Relaxed surfaces of CsZr3F13 (R-3m)

Miller indices refer to the conventional cell with roughly a = 7.8 Å, c = 29.1 Å. A slab's termination, or an adsorbate's site, needn't be the most stable one. Unless it was free, the lattice is the bulk crystal's, which may come from another functional.

A (0001) slab (4 Cs, 52 F and 12 Zr atoms), relaxed in r2SCAN+rVV10:
68
Lattice="7.7999 0 0 -3.9 6.7549 0 0 0 33.9286" pbc="T T F"
Cs 0 0 8.378
F 3.9 0.247 8.585
F 2.164 3.254 8.585
F 5.636 3.254 8.585
F 2.081 1.201 10.095
F 5.719 1.201 10.095
F 0 3.019 10.122
F 3.9 4.352 10.095
F -1.286 5.246 10.122
F 1.286 5.246 10.122
Zr 3.9 0.126 10.505
Zr 2.059 3.315 10.505
Zr 5.741 3.315 10.505
F 3.9 2.252 11.237
F -1.243 2.352 12.218
F 1.243 2.352 12.218
F -2.485 4.502 12.218
F 2.485 4.502 12.218
F -1.241 6.656 12.218
F 1.241 6.656 12.218
F 0 0 13.149
Zr 0 2.121 13.922
Zr -2.063 5.694 13.922
Zr 2.063 5.694 13.922
F -1.283 3.763 14.298
F 1.283 3.763 14.298
F 0 5.984 14.298
F 1.775 1.025 14.378
F 6.025 1.025 14.378
F 3.9 4.705 14.378
F 0 2.121 15.857
F -2.063 5.694 15.857
F 2.063 5.694 15.857
Cs 3.9 2.252 16.26
Cs 0 4.503 17.669
F 1.837 1.061 18.071
F 5.963 1.061 18.071
F 3.9 4.634 18.071
F 3.9 0.771 19.631
F 0 2.05 19.55
F 2.617 2.992 19.631
F 5.182 2.992 19.631
F -2.125 5.73 19.55
F 2.125 5.73 19.55
Zr 1.837 1.061 20.006
Zr 5.963 1.061 20.006
Zr 3.9 4.633 20.006
F 0 0 20.78
F 2.659 0.099 21.711
F 5.141 0.099 21.711
F 1.415 2.253 21.711
F 6.385 2.253 21.711
F 2.657 4.403 21.711
F 5.143 4.403 21.711
F 0 4.503 22.691
Zr -1.841 3.44 23.423
Zr 1.841 3.44 23.423
Zr 0 6.629 23.423
F 2.614 1.509 23.807
F 5.186 1.509 23.807
F 0 2.403 23.834
F 3.9 3.736 23.807
F -1.819 5.553 23.834
F 1.819 5.553 23.834
F -1.736 3.501 25.344
F 1.736 3.501 25.344
F 0 6.508 25.344
Cs 0 0 25.551

A (0001) slab (4 Cs, 52 F and 12 Zr atoms), relaxed in r2SCAN+rVV10:
68
Lattice="7.7999 0 0 -3.9 6.7549 0 0 0 36.7683" pbc="T T F"
Cs 0 0 8.652
F 0 2.441 9.983
F -1.786 5.535 9.983
F 1.786 5.535 9.983
F 1.265 0.73 11.545
F 6.535 0.73 11.545
F -1.741 3.498 11.489
F 1.741 3.498 11.489
F 3.9 5.295 11.545
F 0 6.513 11.489
Zr 0 2.394 11.948
Zr -1.826 5.558 11.948
Zr 1.826 5.558 11.948
F 0 4.503 12.776
F 2.486 0.002 13.64
F 5.314 0.002 13.64
F 1.244 2.152 13.64
F 6.555 2.152 13.64
F 2.659 4.601 13.64
F 5.141 4.601 13.64
F 3.9 2.252 14.585
Zr 2.064 1.192 15.347
Zr 5.736 1.192 15.347
Zr 3.9 4.372 15.347
F 0 1.481 15.719
F -2.617 6.014 15.719
F 2.617 6.014 15.719
F 3.9 0.197 15.801
F 2.121 3.279 15.801
F 5.679 3.279 15.801
F 2.064 1.192 17.282
F 5.736 1.192 17.282
F 3.9 4.372 17.282
Cs 0 4.503 17.679
Cs 0 0 19.089
F 3.9 0.132 19.487
F 2.064 3.312 19.487
F 5.736 3.312 19.487
F 2.121 1.225 20.967
F 5.679 1.225 20.967
F 0 3.022 21.05
F 3.9 4.306 20.967
F -1.282 5.244 21.05
F 1.282 5.244 21.05
Zr 3.9 0.132 21.421
Zr 2.064 3.312 21.421
Zr 5.736 3.312 21.421
F 3.9 2.252 22.183
F -1.244 2.352 23.129
F 1.244 2.352 23.129
F -2.486 4.501 23.129
F 2.486 4.501 23.129
F -1.241 6.657 23.129
F 1.241 6.657 23.129
F 0 0 23.992
Zr 0 2.109 24.82
Zr -2.074 5.7 24.82
Zr 2.074 5.7 24.82
F -1.265 3.773 25.223
F 1.265 3.773 25.223
F 0 5.964 25.223
F 1.741 1.005 25.279
F 6.059 1.005 25.279
F 3.9 4.745 25.279
F 0 2.063 26.785
F -2.114 5.724 26.785
F 2.114 5.724 26.785
Cs 0 4.503 28.117

A (10-11) slab (4 Cs, 52 F and 12 Zr atoms), relaxed in r2SCAN+rVV10:
68
Lattice="7.7999 0 0 -3.9 9.7479 0 0 0 28.7229" pbc="T T F"
F -1.472 5.272 8.016
F 1.472 5.272 8.016
F 1.755 1.224 8.412
F 6.045 1.224 8.412
F 3.9 8.713 8.668
F -1.32 7.716 8.849
F 1.32 7.716 8.849
Zr 0 5.862 9.115
F 3.9 0.009 9.329
Cs 3.9 3.745 9.4
Zr -2.111 9.458 9.577
Zr 2.111 9.458 9.577
F 0 4.048 9.848
F 0 0.6 10.412
F -1.29 6.07 10.867
F 1.29 6.07 10.867
F -2.585 8.151 11.127
F 2.585 8.151 11.127
F 2.535 0.69 11.271
F 5.265 0.69 11.271
F 3.9 6.052 11.837
F 3.9 2.524 12.437
Cs 0 2.88 12.498
Zr -2.064 6.772 12.659
Zr 2.064 6.772 12.659
Zr 3.9 0.664 12.956
F 2.037 4.903 13.14
F 5.763 4.903 13.14
F 0 6.497 13.077
F -1.238 8.692 13.119
F 1.238 8.692 13.119
F 3.9 7.776 13.521
F 2.138 1.34 13.918
F 5.662 1.34 13.918
F -2.138 6.848 14.805
F 2.138 6.848 14.805
F 3.9 0.412 15.202
F 0 1.691 15.646
F 2.037 3.285 15.583
F 5.763 3.285 15.583
F -2.662 9.244 15.604
F 2.662 9.244 15.604
Zr 3.9 7.523 15.767
Zr 2.064 1.416 16.064
Zr 5.736 1.416 16.064
Cs 0 5.308 16.225
F 3.9 5.664 16.286
F 3.9 2.135 16.886
F -2.535 7.498 17.452
F 2.535 7.498 17.452
F 2.585 0.036 17.596
F 5.215 0.036 17.596
F 1.29 2.117 17.856
F 6.51 2.117 17.856
F 0 7.587 18.311
F 0 4.139 18.875
Zr -1.789 8.477 19.145
Zr 1.789 8.477 19.145
Cs 3.9 4.442 19.323
F 3.9 8.179 19.394
Zr 0 2.326 19.608
F 1.32 0.471 19.874
F 6.48 0.471 19.874
F 0 9.222 20.055
F -1.755 6.963 20.311
F 1.755 6.963 20.311
F 1.472 2.916 20.707
F 6.328 2.916 20.707

A (20-25) slab (8 Cs, 104 F and 24 Zr atoms), relaxed in r2SCAN+rVV10 with the first 50 atoms held:
136
Lattice="7.7999 0 0 -3.9 22.0579 0 0 0 27.9977" pbc="T T F"
F 2.652 2.344 12.14
F 5.148 2.344 12.14
Zr 1.836 4.304 12.105
Zr 5.964 4.304 12.105
F -1.773 21.866 12.112
F 1.773 21.866 12.112
Zr 0 15.434 12.275
F 3.9 10.994 12.376
F 0 5.206 12.717
Zr 3.9 0.766 12.819
Zr -2.064 11.896 12.989
Zr 2.064 11.896 12.989
F -1.248 13.856 12.954
F 1.248 13.856 12.954
F -1.773 16.392 12.981
F 1.773 16.392 12.981
F 0 11.729 13.423
F 3.9 13.101 13.506
F 2.618 5.605 13.579
F 5.182 5.605 13.579
F 0 21.166 13.815
Cs 0 8.064 13.877
F 1.404 3.448 13.999
F 6.396 3.448 13.999
F 2.055 10.23 13.972
F 5.745 10.23 13.972
F -1.845 18.724 14.026
F 1.845 18.724 14.026
Cs 3.9 20.889 14.121
F 3.9 7.788 14.182
F 2.618 1.291 14.418
F 5.182 1.291 14.418
F 0 15.852 14.492
F 3.9 17.224 14.574
F -2.127 12.561 15.017
F 2.127 12.561 15.017
F -2.652 15.097 15.044
F 2.652 15.097 15.044
Zr -1.836 17.057 15.009
Zr 1.836 17.057 15.009
Zr 3.9 6.129 15.179
F 0 1.689 15.281
F 0 17.959 15.621
Zr 3.9 13.519 15.723
Zr 1.836 2.591 15.893
Zr 5.964 2.591 15.893
F 2.652 4.551 15.858
F 5.148 4.551 15.858
F 2.127 7.087 15.886
F 5.673 7.087 15.886
F 0.008 2.767 7.656
F 2.132 14.775 7.748
F -2.19 14.774 7.781
F -0.853 9.344 8.257
Cs -0.006 18.016 8.414
F 1.3 21.233 8.377
F -1.373 21.255 8.379
F 3.872 12.659 8.612
F 1.323 11.734 9.013
F -0.021 13.811 8.982
F 3.863 21.146 9.026
F -1.39 11.746 9.063
Zr -2.134 13.609 9.295
Zr 2.085 13.615 9.263
F 1.699 9.141 9.384
Zr -0.002 2.536 9.516
Zr 0.041 10.042 9.783
F 3.861 14.709 9.836
F 1.32 1.103 9.934
F 6.458 1.113 9.912
F -2.27 19.127 9.932
F 1.549 3.769 10.004
F 6.246 3.762 10
F 2.211 19.142 9.982
Zr -2.032 21.067 10.15
Zr 1.98 21.088 10.145
F -0.039 20.221 10.541
F 3.917 0.518 10.655
F -1.365 15.023 10.666
F 1.342 15.018 10.656
F -0.516 8.533 10.87
F 5.958 5.972 11.135
Cs 3.953 8.148 11.147
F 2.521 12.789 11.121
F 1.842 5.992 11.154
F 5.161 12.858 11.161
F 0 17.12 11.317
Cs 3.892 17.288 11.28
F 3.894 20.78 11.298
F -1.253 10.857 11.412
F 1.295 10.676 11.509
F -0.002 3.01 11.71
F 3.898 4.459 11.665
F 3.901 2.437 16.332
F 0.002 3.886 16.287
F 2.605 18.277 16.489
F -2.647 18.096 16.586
F 0.006 8.174 16.7
Cs 0.008 11.665 16.718
F 3.9 11.833 16.681
F 5.958 0.903 16.843
F -1.261 16.095 16.836
F 1.842 0.923 16.863
F 1.379 16.164 16.877
Cs -0.053 20.806 16.851
F -3.384 20.421 17.128
F 3.883 6.378 17.343
F 2.558 13.935 17.341
F 5.265 13.93 17.332
F 3.939 8.733 17.457
Zr 5.932 7.886 17.848
Zr 1.92 7.866 17.852
F 1.554 3.134 17.998
F 6.251 3.126 17.994
F 1.689 9.811 18.016
F 1.342 5.783 18.085
F 6.48 5.793 18.064
F -1.63 9.827 18.066
F 0.039 14.244 18.161
Zr 3.859 18.911 18.215
Zr 0.002 4.359 18.482
F 2.201 19.812 18.614
Zr -1.766 15.344 18.702
Zr 1.815 15.338 18.735
F -2.509 17.208 18.935
F 0.036 7.807 18.972
F 3.921 15.143 19.016
F 2.577 17.22 18.985
F 0.028 16.295 19.386
F 2.6 7.721 19.62
F 5.273 7.698 19.619
Cs 3.906 10.937 19.584
F -3.047 19.609 19.741
F -1.71 14.18 20.217
F -0.008 4.129 20.342
F 1.768 14.178 20.25

A (10-14) slab (6 Cs, 78 F and 18 Zr atoms), relaxed in r2SCAN+rVV10:
102
Lattice="7.7999 0 0 0 13.0794 0 0 0 33.6851" pbc="T T F"
F 2.149 1.189 8.245
F 5.651 1.189 8.245
Cs 0 3.363 8.388
F 3.9 12.367 9.527
F 0 0.514 9.551
Zr 2.124 0.386 10.014
Zr 5.676 0.386 10.014
F 1.325 11.604 10.198
F 6.475 11.604 10.198
F 3.9 1.555 10.27
F 1.446 9.059 10.617
F 6.354 9.059 10.617
F 1.329 2.051 10.96
F 6.471 2.051 10.96
F 0 4.244 11.077
Zr 0 10.102 11.35
F 2.595 0.01 11.977
F 5.205 0.01 11.977
Zr 0 2.903 12.497
F 1.294 11.165 12.759
F 6.506 11.165 12.759
Cs 3.9 8.599 12.925
F 0 8.905 12.871
F 1.711 4 12.96
F 6.089 4 12.96
F 1.239 1.465 13.428
F 6.561 1.465 13.428
F 1.854 6.494 13.499
F 5.946 6.494 13.499
F 3.9 11.616 13.642
Zr 2.06 12.643 14.009
Zr 5.74 12.643 14.009
F 3.9 0.849 14.242
F 3.9 5.135 14.397
F 0 12.616 14.484
F 0 3.737 14.594
Zr 1.841 5.062 14.803
Zr 5.959 5.062 14.803
F 2.645 3.145 15.248
F 5.155 3.145 15.248
F 0 6.058 15.193
F 2.02 11.226 15.318
F 5.78 11.226 15.318
F 2.116 0.682 15.811
F 5.684 0.682 15.811
Cs 0 9.081 15.764
F 2.607 6.662 15.974
F 5.193 6.662 15.974
F 3.9 8.916 16.051
Zr 3.9 1.78 16.291
F 1.42 4.652 16.843
F 6.38 4.652 16.843
Zr 3.9 7.523 17.394
F 3.9 0.387 17.634
F 2.607 2.641 17.711
F 5.193 2.641 17.711
Cs 0 0.222 17.921
F 2.116 8.621 17.874
F 5.684 8.621 17.874
F 2.645 6.158 18.437
F 5.155 6.158 18.437
F 2.02 11.156 18.368
F 5.78 11.156 18.368
F 0 3.245 18.492
Zr 1.841 4.241 18.882
Zr 5.959 4.241 18.882
F 0 5.566 19.091
F 0 9.766 19.201
F 3.9 4.168 19.288
F 3.9 8.454 19.443
Zr 2.06 9.739 19.676
Zr 5.74 9.739 19.676
F 3.9 10.767 20.043
F 1.854 2.809 20.186
F 5.946 2.809 20.186
F 1.239 7.838 20.257
F 6.561 7.838 20.257
F 1.711 5.303 20.725
F 6.089 5.303 20.725
F 0 0.398 20.814
Cs 3.9 0.704 20.76
F 1.294 11.217 20.926
F 6.506 11.217 20.926
Zr 0 6.401 21.188
F 2.595 9.293 21.708
F 5.205 9.293 21.708
Zr 0 12.28 22.335
F 0 5.059 22.608
F 1.329 7.252 22.725
F 6.471 7.252 22.725
F 1.446 0.244 23.068
F 6.354 0.244 23.068
F 3.9 7.748 23.415
F 1.325 10.778 23.487
F 6.475 10.778 23.487
Zr 2.124 8.917 23.671
Zr 5.676 8.917 23.671
F 0 8.789 24.135
F 3.9 10.016 24.158
Cs 0 5.94 25.297
F 2.149 8.114 25.44
F 5.651 8.114 25.44
